Relaxed surfaces of ThNd2O4Te (P4/mmm)

Miller indices refer to the conventional cell with roughly a = 4.0 Å, c = 9.2 Å. A slab's termination, or an adsorbate's site, needn't be the most stable one. Unless it was free, the lattice is the bulk crystal's, which may come from another functional.

A (001) slab (4 Nd, 8 O, 2 Te and 2 Th atoms), relaxed in r2SCAN:
16
Lattice="5.6694 0 0 0 5.6694 0 0 0 24.9355" pbc="T T F"
Te 0 0 8.051
Nd 2.835 0 9.886
Nd 0 2.835 9.886
O 1.453 1.453 11.09
O 4.216 1.453 11.09
O 1.453 4.216 11.09
O 4.216 4.216 11.09
Th 0 0 12.429
Th 2.835 2.835 12.507
O 1.382 1.382 13.845
O 4.288 1.382 13.845
O 1.382 4.288 13.845
O 4.288 4.288 13.845
Nd 2.835 0 15.05
Nd 0 2.835 15.05
Te 2.835 2.835 16.884

A (001) slab with H added as an adsorbate (1 H, 4 Nd, 8 O, 2 Te and 2 Th atoms, net moment 0.1 μB), relaxed in r2SCAN with the first 9 atoms held:
17
Lattice="5.6694 0 0 0 5.6694 0 0 0 24.9355" pbc="T T F"
Te 0 0 6.801
Nd 2.835 0 8.636
Nd 0 2.835 8.636
O 1.453 1.453 9.84
O 4.216 1.453 9.84
O 1.453 4.216 9.84
O 4.216 4.216 9.84
Th 0 0 11.179
Th 2.835 2.835 11.257
O 1.406 1.405 12.576
O 4.281 1.383 12.605
O 1.384 4.281 12.606
O 4.269 4.269 12.603
Nd 2.813 0.005 13.801
Nd 0.005 2.812 13.801
H 1.504 1.502 15.378
Te 2.878 2.878 15.796

A (001) slab with H added as an adsorbate (1 H, 4 Nd, 8 O, 2 Te and 2 Th atoms, net moment 1 μB), relaxed in r2SCAN with the first 9 atoms held:
17
Lattice="5.6694 0 0 0 5.6694 0 0 0 24.9355" pbc="T T F"
Te 0 0 6.801
Nd 2.835 0 8.636
Nd 0 2.835 8.636
O 1.453 1.453 9.84
O 4.216 1.453 9.84
O 1.453 4.216 9.84
O 4.216 4.216 9.84
Th 0 0 11.179
Th 2.835 2.835 11.257
O 1.404 1.404 12.561
O 4.282 1.378 12.609
O 1.378 4.282 12.608
O 4.268 4.267 12.608
Nd 2.804 0.013 13.804
Nd 0.012 2.804 13.804
H 1.314 1.313 15.322
Te 2.822 2.821 15.771

A (001) slab with H added as an adsorbate (1 H, 4 Nd, 8 O, 2 Te and 2 Th atoms, net moment 1 μB), relaxed in r2SCAN with the first 9 atoms held:
17
Lattice="5.6694 0 0 0 5.6694 0 0 0 24.9355" pbc="T T F"
Te 0 0 6.801
Nd 2.835 0 8.636
Nd 0 2.835 8.636
O 1.453 1.453 9.84
O 4.216 1.453 9.84
O 1.453 4.216 9.84
O 4.216 4.216 9.84
Th 0 0 11.179
Th 2.835 2.835 11.257
O 1.417 4.253 12.508
O 1.392 1.414 12.576
O 4.246 1.424 12.622
O 4.256 4.277 12.577
Nd 0.029 2.906 13.813
Nd 2.762 5.64 13.815
H 0.423 5.249 14.773
Te 2.898 2.772 15.613

A (001) slab with H added as an adsorbate (1 H, 4 Nd, 8 O, 2 Te and 2 Th atoms, net moment 1 μB), relaxed in r2SCAN with the first 9 atoms held:
17
Lattice="5.6694 0 0 0 5.6694 0 0 0 24.9355" pbc="T T F"
Te 0 0 6.801
Nd 2.835 0 8.636
Nd 0 2.835 8.636
O 1.453 1.453 9.84
O 4.216 1.453 9.84
O 1.453 4.216 9.84
O 4.216 4.216 9.84
Th 0 0 11.179
Th 2.835 2.835 11.257
O 1.412 1.413 12.6
O 4.259 1.412 12.599
O 1.412 4.259 12.598
O 4.259 4.26 12.598
Nd 5.669 2.835 13.8
Nd 2.835 5.668 13.8
Te 2.834 2.834 15.635
H 2.835 2.839 17.289
